Relaxed structures: P6/mmm AlB2(0001) on P6/mmm HfB2(10-11)

9 cells of AlB2(0001) on 5 of HfB2(10-11), with [2-1-10] along [10-1-2]; the film is strained by +0.9% and −1.6% in the plane and +0.3% along its normal. The learned potential PET-MAD placed the film on the substrate, for up to three pairs of terminations. DFT then relaxed up to 6 Å on each side of the interface, with the rest of the substrate held and the rest of the film rigid, and the same atoms of each slab alone.

The interface (36 Al, 132 B and 30 Hf atoms), relaxed in r2SCAN+rVV10:
198
Lattice="0 8.8179 0 -7.8319 -4.4089 0 0 0 38.4" pbc="T T F"
B -7.83 -2.134 6.995
B -4.697 -2.134 6.995
B -6.264 2.275 6.995
B -3.131 2.275 6.995
B -1.565 6.684 6.995
Hf -7.831 0.425 7.253
Hf -4.698 0.425 7.253
Hf -1.565 0.425 7.253
Hf -6.265 4.834 7.253
Hf -3.132 4.834 7.253
B -6.264 -1.507 7.476
B -3.131 -1.507 7.476
B -7.83 2.902 7.476
B -4.697 2.902 7.476
B -1.565 2.902 7.476
B -6.266 -0.364 9.005
B -3.133 -0.364 9.005
B -4.699 4.045 9.005
B -1.566 4.045 9.005
B 0 8.454 9.005
Hf -4.7 -2.281 9.392
Hf -6.266 2.128 9.392
Hf -3.133 2.128 9.392
Hf -0.001 2.128 9.392
Hf -1.567 6.537 9.392
B -4.7 0.213 9.691
B -1.567 0.213 9.691
B -6.266 4.622 9.691
B -3.134 4.622 9.691
B -0.001 4.622 9.691
B -6.265 -3.082 11.141
B -4.699 1.327 11.141
B -1.566 1.327 11.141
B -3.132 5.736 11.141
B 0 5.736 11.141
Hf -6.266 -0.593 11.492
Hf -3.133 -0.593 11.492
Hf -4.699 3.816 11.492
Hf -1.566 3.816 11.492
Hf 0 8.225 11.492
B -4.699 -2.526 11.841
B -6.266 1.883 11.841
B -3.133 1.883 11.841
B 0 1.883 11.841
B -1.566 6.292 11.841
B -4.699 -1.413 13.267
B -6.266 2.996 13.267
B -3.133 2.996 13.267
B 0 2.996 13.267
B -1.566 7.405 13.267
Hf -6.265 -3.338 13.616
Hf -7.831 1.069 13.616
Hf -4.696 1.073 13.627
Hf -1.567 1.073 13.627
Hf -3.131 5.481 13.62
B -6.263 -0.847 13.972
B -3.131 -0.849 13.984
B -7.827 3.562 13.97
B -4.696 3.557 13.979
B -1.566 3.558 13.977
B -7.83 -4.146 15.404
B -6.268 0.265 15.406
B -3.135 0.269 15.441
B -4.694 4.663 15.41
B -1.575 4.66 15.411
Hf -7.821 -1.661 15.754
Hf -4.684 -1.664 15.771
Hf -6.272 2.749 15.759
Hf -3.129 2.735 15.799
Hf -1.576 7.152 15.767
B -4.705 0.831 16.125
B -1.554 0.829 16.121
B -6.247 5.243 16.115
B -3.129 5.209 16.101
B -0.013 5.241 16.117
B -6.228 -2.434 17.488
B -1.515 1.933 17.547
B -3.129 6.318 17.458
B -0.039 6.384 17.489
B -4.747 1.94 17.551
Hf -7.822 -4.35 17.875
Hf -6.271 0.067 17.882
Hf -3.133 0.06 17.971
Hf -4.698 4.427 17.957
Hf -1.564 4.42 17.951
B -4.61 -1.982 18.234
B -7.734 -1.914 18.209
B -6.355 2.494 18.215
B -1.643 6.832 18.236
B -3.123 2.432 18.28
B -6.744 -2.679 19.808
B -2.225 -1.208 19.847
B -7.563 -1.131 19.837
B -7.344 1.731 19.841
B -4.93 -2.681 19.887
B -4.031 -1.207 19.851
B -6.538 3.272 19.855
B -1.326 6.127 19.887
B -4.845 0.303 20.011
B -1.411 0.3 20.01
B -3.972 1.806 19.975
B -2.292 1.802 19.973
B -7.524 -4.128 20.157
B -6.568 0.278 20.163
B -4.818 3.285 20.169
B -1.444 3.279 20.165
B -3.992 4.73 20.2
B -2.27 4.728 20.2
Al -5.712 -1.189 21.466
Al -3.135 0.322 21.487
Al -5.731 1.764 21.518
Al -0.533 1.763 21.515
Al -3.129 6.245 21.492
Al -0.539 7.62 21.463
Al -3.128 3.254 21.623
Al -5.781 4.711 21.551
Al -0.48 4.705 21.551
B -7.493 -4.098 23.23
B -6.614 -2.622 23.154
B -4.875 -2.63 23.19
B -7.49 -1.155 23.2
B -4.004 -1.153 23.154
B -2.258 -1.158 23.164
B -6.603 0.314 23.229
B -4.882 0.308 23.197
B -1.381 0.313 23.192
B -7.48 1.781 23.154
B -4.001 1.785 23.204
B -2.264 1.782 23.202
B -6.605 3.257 23.2
B -4.876 3.256 23.227
B -1.388 3.259 23.229
B -4.001 4.727 23.246
B -2.259 4.724 23.237
B -1.387 6.192 23.187
Al -5.741 -1.157 24.812
Al -3.13 0.312 24.812
Al -5.741 1.782 24.812
Al -0.519 1.782 24.812
Al -3.13 3.251 24.812
Al -5.741 4.721 24.812
Al -0.519 4.721 24.812
Al -3.13 6.191 24.812
Al -0.519 7.66 24.812
B -7.484 -4.097 26.451
B -6.609 -2.626 26.45
B -4.873 -2.627 26.451
B -7.484 -1.157 26.451
B -3.999 -1.157 26.45
B -2.262 -1.157 26.451
B -6.609 0.313 26.45
B -4.873 0.312 26.451
B -1.388 0.313 26.45
B -7.484 1.782 26.451
B -3.999 1.783 26.45
B -2.262 1.782 26.451
B -6.609 3.252 26.45
B -4.873 3.251 26.451
B -1.388 3.252 26.45
B -3.999 4.722 26.45
B -2.262 4.721 26.451
B -1.388 6.192 26.45
Al -5.744 -1.156 28.076
Al -3.133 0.314 28.076
Al -5.744 1.784 28.076
Al -0.523 1.784 28.076
Al -3.133 3.253 28.076
Al -5.744 4.723 28.076
Al -0.523 4.723 28.076
Al -3.133 6.192 28.076
Al -0.523 7.662 28.076
B -7.48 -4.097 29.669
B -6.606 -2.627 29.67
B -4.869 -2.627 29.669
B -7.48 -1.158 29.669
B -3.995 -1.157 29.67
B -2.259 -1.158 29.669
B -6.606 0.312 29.67
B -4.869 0.312 29.669
B -1.385 0.312 29.67
B -7.48 1.781 29.669
B -3.995 1.782 29.67
B -2.259 1.781 29.669
B -6.606 3.252 29.67
B -4.869 3.251 29.669
B -1.385 3.251 29.67
B -3.995 4.721 29.67
B -2.259 4.721 29.669
B -1.385 6.191 29.67
Al -5.734 -1.154 31.457
Al -3.124 0.316 31.457
Al -5.734 1.786 31.457
Al -0.513 1.786 31.457
Al -3.124 3.255 31.457
Al -5.734 4.725 31.457
Al -0.513 4.725 31.457
Al -3.124 6.195 31.457
Al -0.513 7.664 31.457

The strained slab of P6/mmm AlB2(0001) alone (36 Al and 72 B atoms), relaxed in r2SCAN+rVV10:
108
Lattice="0 8.8179 0 -7.8319 -4.4089 0 0 0 25.6" pbc="T T F"
B -7.496 -4.093 7.099
B -6.622 -2.667 7.099
B -4.885 -2.622 7.099
B -7.495 -1.153 7.099
B -4.011 -1.196 7.099
B -2.274 -1.153 7.099
B -6.623 0.274 7.099
B -4.886 0.316 7.099
B -1.401 0.274 7.099
B -4.012 1.742 7.099
B -7.496 1.787 7.099
B -2.274 1.787 7.099
B -6.622 3.213 7.099
B -1.401 3.213 7.099
B -4.885 3.255 7.099
B -4.012 4.683 7.099
B -2.275 4.725 7.099
B -1.401 6.151 7.099
Al -5.753 -1.175 8.55
Al -3.143 0.295 8.55
Al -5.753 1.764 8.55
Al -0.532 1.765 8.55
Al -3.143 3.234 8.55
Al -5.753 4.704 8.55
Al -0.532 4.704 8.55
Al -3.143 6.173 8.55
Al -0.532 7.643 8.55
B -7.491 -4.115 10.307
B -6.614 -2.644 10.307
B -4.879 -2.646 10.307
B -7.491 -1.177 10.307
B -4.004 -1.174 10.307
B -2.269 -1.177 10.307
B -6.614 0.294 10.307
B -4.88 0.294 10.307
B -1.393 0.294 10.307
B -7.49 1.763 10.307
B -4.003 1.765 10.307
B -2.269 1.763 10.307
B -6.615 3.235 10.307
B -4.88 3.232 10.307
B -1.393 3.235 10.307
B -4.004 4.703 10.307
B -2.269 4.703 10.307
B -1.393 6.174 10.307
Al -5.746 -1.175 11.904
Al -3.135 0.295 11.904
Al -5.746 1.764 11.904
Al -0.525 1.764 11.904
Al -3.135 3.234 11.904
Al -5.746 4.704 11.904
Al -0.525 4.704 11.904
Al -3.135 6.173 11.904
Al -0.525 7.643 11.904
B -7.489 -4.114 13.542
B -6.615 -2.644 13.542
B -4.878 -2.645 13.542
B -7.489 -1.175 13.542
B -4.004 -1.174 13.542
B -2.268 -1.175 13.542
B -6.615 0.295 13.542
B -4.878 0.295 13.542
B -1.393 0.295 13.542
B -7.489 1.764 13.542
B -4.004 1.765 13.542
B -2.268 1.764 13.542
B -6.615 3.235 13.542
B -4.878 3.234 13.542
B -1.393 3.235 13.542
B -4.004 4.704 13.542
B -2.268 4.704 13.542
B -1.393 6.174 13.542
Al -5.749 -1.173 15.168
Al -3.139 0.296 15.168
Al -5.749 1.766 15.168
Al -0.528 1.766 15.168
Al -3.139 3.236 15.168
Al -5.749 4.705 15.168
Al -0.528 4.705 15.168
Al -3.139 6.175 15.168
Al -0.528 7.645 15.168
B -7.485 -4.115 16.761
B -6.611 -2.645 16.761
B -4.875 -2.645 16.761
B -7.485 -1.175 16.761
B -4.001 -1.175 16.761
B -2.264 -1.175 16.761
B -6.611 0.295 16.761
B -4.875 0.294 16.761
B -1.39 0.295 16.761
B -7.485 1.764 16.761
B -4.001 1.764 16.761
B -2.264 1.764 16.761
B -6.611 3.234 16.761
B -4.875 3.234 16.761
B -1.39 3.234 16.761
B -4.001 4.704 16.761
B -2.264 4.703 16.761
B -1.39 6.173 16.761
Al -5.74 -1.171 18.548
Al -3.129 0.299 18.548
Al -5.74 1.768 18.548
Al -0.519 1.768 18.548
Al -3.129 3.238 18.548
Al -5.74 4.707 18.548
Al -0.519 4.707 18.548
Al -3.129 6.177 18.548
Al -0.519 7.647 18.548

The interface (36 Al, 132 B and 30 Hf atoms), relaxed in r2SCAN+rVV10:
198
Lattice="0 8.8179 0 -7.8319 -4.4089 0 0 0 38.4" pbc="T T F"
B -7.83 -2.134 6.915
B -4.697 -2.134 6.915
B -6.264 2.275 6.915
B -3.131 2.275 6.915
B -1.565 6.684 6.915
Hf -7.831 0.425 7.172
Hf -4.698 0.425 7.172
Hf -1.565 0.425 7.172
Hf -6.265 4.834 7.172
Hf -3.132 4.834 7.172
B -6.264 -1.507 7.395
B -3.131 -1.507 7.395
B -7.83 2.902 7.395
B -4.697 2.902 7.395
B -1.565 2.902 7.395
B -6.266 -0.364 8.925
B -3.133 -0.364 8.925
B -4.699 4.045 8.925
B -1.566 4.045 8.925
B 0 8.454 8.925
Hf -4.7 -2.281 9.311
Hf -6.266 2.128 9.311
Hf -3.133 2.128 9.311
Hf -0.001 2.128 9.311
Hf -1.567 6.537 9.311
B -4.7 0.213 9.61
B -1.567 0.213 9.61
B -6.266 4.622 9.61
B -3.134 4.622 9.61
B -0.001 4.622 9.61
B -6.265 -3.082 11.06
B -4.699 1.327 11.06
B -1.566 1.327 11.06
B -3.132 5.736 11.06
B 0 5.736 11.06
Hf -6.266 -0.593 11.411
Hf -3.133 -0.593 11.411
Hf -4.699 3.816 11.411
Hf -1.566 3.816 11.411
Hf 0 8.225 11.411
B -4.699 -2.526 11.76
B -6.266 1.883 11.76
B -3.133 1.883 11.76
B 0 1.883 11.76
B -1.566 6.292 11.76
B -4.699 -1.413 13.186
B -6.266 2.996 13.186
B -3.133 2.996 13.186
B 0 2.996 13.186
B -1.566 7.405 13.186
Hf -6.267 -3.333 13.545
Hf -7.83 1.074 13.54
Hf -4.699 1.074 13.539
Hf -1.563 1.075 13.545
Hf -3.131 5.483 13.539
B -6.264 -0.847 13.891
B -3.129 -0.845 13.892
B -7.829 3.567 13.894
B -4.696 3.564 13.891
B -1.561 3.561 13.892
B -6.27 0.257 15.33
B -3.133 0.261 15.333
B -4.704 4.669 15.332
B -1.566 4.667 15.328
B -0.003 0.263 15.354
Hf -7.83 -1.666 15.705
Hf -4.705 -1.665 15.684
Hf -3.125 2.744 15.685
Hf -6.265 2.751 15.679
Hf -1.561 7.161 15.679
B -7.828 0.829 16.018
B -4.7 0.828 16.023
B -6.267 5.241 16.05
B -3.123 5.239 16.017
B -1.56 0.831 16.055
B -7.831 1.966 17.427
B -4.703 1.956 17.429
B -3.128 6.367 17.413
B -6.265 -2.474 17.521
B -1.573 1.939 17.515
Hf -3.168 0.022 17.793
Hf -6.292 0.053 17.814
Hf -4.664 4.438 17.785
Hf -1.541 4.466 17.802
Hf -7.818 -4.367 17.869
B -4.69 -1.948 18.132
B -6.261 2.526 18.134
B -3.132 2.464 18.146
B -1.56 6.934 18.133
B 0 2.481 18.235
Al -3.077 6.131 19.643
Al -4.746 1.643 19.663
Al -0.001 6.542 19.731
Al -5.094 -1.016 20.074
Al -2.91 3.534 20.06
Al -0.017 3.975 20.182
Al -5.605 4.278 20.334
Al -2.51 -0.081 20.42
Al -0.121 1.262 20.35
B -3.607 -1.635 21.834
B -4.469 2.777 21.804
B -6.212 -3.088 21.943
B -7.082 -1.626 21.933
B -6.207 -0.145 21.939
B -7.089 1.306 21.866
B -3.572 1.326 21.938
B -6.221 2.772 21.885
B -0.988 2.798 21.905
B -1.869 4.274 21.939
B -4.495 5.73 21.924
B -0.99 5.727 21.91
B -1.854 7.182 21.916
B -0.977 -0.165 22.015
B -4.46 -0.141 21.982
B -1.85 1.334 21.963
B -7.096 4.24 22.008
B -3.611 4.27 21.988
Al -5.331 -1.613 23.49
Al -2.733 -0.14 23.528
Al -5.343 1.335 23.451
Al -0.125 1.331 23.541
Al -2.746 2.805 23.491
Al -5.346 4.266 23.508
Al -0.117 4.285 23.481
Al -2.736 5.736 23.464
Al -0.12 7.171 23.48
B -6.212 -3.059 25.152
B -7.086 -1.59 25.152
B -3.602 -1.59 25.152
B -6.212 -0.12 25.152
B -4.476 -0.121 25.152
B -0.991 -0.12 25.152
B -7.086 1.349 25.152
B -3.602 1.35 25.152
B -1.865 1.349 25.152
B -6.212 2.819 25.152
B -4.476 2.819 25.152
B -0.991 2.819 25.152
B -7.086 4.288 25.152
B -3.602 4.289 25.152
B -1.865 4.288 25.152
B -4.476 5.758 25.152
B -0.991 5.759 25.152
B -1.865 7.228 25.152
Al -5.344 -1.591 26.789
Al -2.733 -0.121 26.789
Al -5.344 1.349 26.789
Al -0.122 1.349 26.789
Al -2.733 2.818 26.789
Al -5.344 4.288 26.789
Al -0.122 4.288 26.789
Al -2.733 5.758 26.789
Al -0.122 7.227 26.789
B -6.204 -3.061 28.39
B -7.079 -1.592 28.389
B -3.593 -1.591 28.39
B -6.204 -0.121 28.39
B -4.468 -0.122 28.389
B -0.982 -0.121 28.39
B -7.079 1.348 28.389
B -3.593 1.348 28.39
B -1.857 1.348 28.389
B -6.204 2.818 28.39
B -4.468 2.817 28.389
B -0.982 2.818 28.39
B -7.079 4.287 28.389
B -3.593 4.287 28.39
B -1.857 4.287 28.389
B -4.468 5.757 28.389
B -0.982 5.757 28.39
B -1.857 7.226 28.389
Al -5.333 -1.589 30.132
Al -2.722 -0.119 30.132
Al -5.333 1.351 30.132
Al -0.112 1.351 30.132
Al -2.722 2.821 30.132
Al -5.333 4.29 30.132
Al -0.112 4.29 30.132
Al -2.722 5.76 30.132
Al -0.112 7.229 30.132
B -6.199 -3.058 31.641
B -7.071 -1.588 31.641
B -3.588 -1.588 31.641
B -6.199 -0.119 31.641
B -4.461 -0.119 31.641
B -0.978 -0.119 31.641
B -7.071 1.351 31.641
B -3.588 1.351 31.641
B -1.85 1.351 31.641
B -6.199 2.821 31.641
B -4.461 2.821 31.641
B -0.978 2.821 31.641
B -7.071 4.29 31.641
B -3.588 4.29 31.641
B -1.85 4.29 31.641
B -4.461 5.76 31.641
B -0.978 5.76 31.641
B -1.85 7.23 31.641

The strained slab of P6/mmm AlB2(0001) alone (36 Al and 72 B atoms), relaxed in r2SCAN+rVV10:
108
Lattice="0 8.8179 0 -7.8319 -4.4089 0 0 0 25.6" pbc="T T F"
Al -5.352 -1.44 7.041
Al -2.741 0.029 7.041
Al -5.352 1.499 7.041
Al -0.13 1.499 7.041
Al -2.741 2.969 7.041
Al -5.352 4.438 7.041
Al -0.131 4.438 7.041
Al -2.741 5.908 7.041
Al -0.13 7.378 7.041
B -6.22 -2.911 8.818
B -7.098 -1.445 8.819
B -3.609 -1.441 8.818
B -6.22 0.028 8.818
B -4.488 0.025 8.819
B -0.999 0.028 8.818
B -7.098 1.495 8.819
B -3.609 1.498 8.818
B -1.877 1.495 8.819
B -6.22 2.968 8.818
B -4.488 2.964 8.819
B -0.999 2.968 8.818
B -7.098 4.434 8.819
B -3.61 4.437 8.818
B -1.877 4.434 8.819
B -4.487 5.904 8.819
B -0.998 5.907 8.818
B -1.877 7.373 8.819
Al -5.356 -1.442 10.411
Al -2.745 0.027 10.411
Al -5.356 1.497 10.411
Al -0.135 1.497 10.411
Al -2.745 2.967 10.411
Al -5.356 4.436 10.411
Al -0.135 4.436 10.411
Al -2.745 5.906 10.411
Al -0.135 7.376 10.411
B -6.224 -2.912 12.06
B -7.099 -1.443 12.06
B -3.614 -1.442 12.06
B -6.224 0.028 12.06
B -4.488 0.027 12.06
B -1.003 0.027 12.06
B -7.099 1.496 12.06
B -3.614 1.497 12.06
B -1.877 1.496 12.06
B -6.224 2.967 12.06
B -4.488 2.966 12.06
B -1.003 2.967 12.06
B -7.099 4.436 12.06
B -3.614 4.436 12.06
B -1.877 4.436 12.06
B -4.488 5.905 12.06
B -1.003 5.906 12.06
B -1.877 7.375 12.06
Al -5.356 -1.443 13.697
Al -2.745 0.027 13.697
Al -5.356 1.496 13.697
Al -0.135 1.496 13.697
Al -2.745 2.966 13.697
Al -5.356 4.436 13.697
Al -0.135 4.436 13.697
Al -2.745 5.905 13.697
Al -0.135 7.375 13.697
B -6.216 -2.913 15.297
B -7.091 -1.444 15.297
B -3.605 -1.444 15.297
B -6.216 0.026 15.297
B -4.48 0.025 15.297
B -0.995 0.026 15.297
B -7.091 1.495 15.297
B -3.605 1.496 15.297
B -1.869 1.495 15.297
B -6.216 2.965 15.297
B -4.48 2.965 15.297
B -0.995 2.965 15.297
B -7.091 4.434 15.297
B -3.605 4.435 15.297
B -1.869 4.434 15.297
B -4.48 5.904 15.297
B -0.995 5.905 15.297
B -1.869 7.374 15.297
Al -5.345 -1.441 17.04
Al -2.734 0.029 17.04
Al -5.345 1.498 17.04
Al -0.124 1.498 17.04
Al -2.734 2.968 17.04
Al -5.345 4.438 17.04
Al -0.124 4.438 17.04
Al -2.734 5.907 17.04
Al -0.124 7.377 17.04
B -6.211 -2.911 18.549
B -7.084 -1.441 18.549
B -3.6 -1.441 18.549
B -6.211 0.029 18.549
B -4.473 0.029 18.549
B -0.99 0.029 18.549
B -7.084 1.498 18.549
B -3.6 1.498 18.549
B -1.862 1.498 18.549
B -6.211 2.968 18.549
B -4.473 2.968 18.549
B -0.99 2.968 18.549
B -7.084 4.438 18.549
B -3.6 4.438 18.549
B -1.862 4.438 18.549
B -4.473 5.907 18.549
B -0.99 5.907 18.549
B -1.862 7.377 18.549
